Relaxed crystal structures

MgTiCo2 (Fm-3m), relaxed in PBE:
{"group": "Fm-3m", "cell": {"a": 5.932}, "sites": [["Ti", "4a", 0, 0, 0], ["Co", "8c", 0.25, 0.25, 0.25], ["Mg", "4b", 0.5, 0.5, 0.5]]}

ZrCo2Be (Fm-3m), relaxed in PBE:
{"group": "Fm-3m", "cell": {"a": 5.858}, "sites": [["Zr", "4a", 0, 0, 0], ["Co", "8c", 0.25, 0.25, 0.25], ["Be", "4b", 0.5, 0.5, 0.5]]}

ScCo2B (Fm-3m), relaxed in PBE:
{"group": "Fm-3m", "cell": {"a": 5.592}, "sites": [["Sc", "4a", 0, 0, 0], ["Co", "8c", 0.25, 0.25, 0.25], ["B", "4b", 0.5, 0.5, 0.5]]}
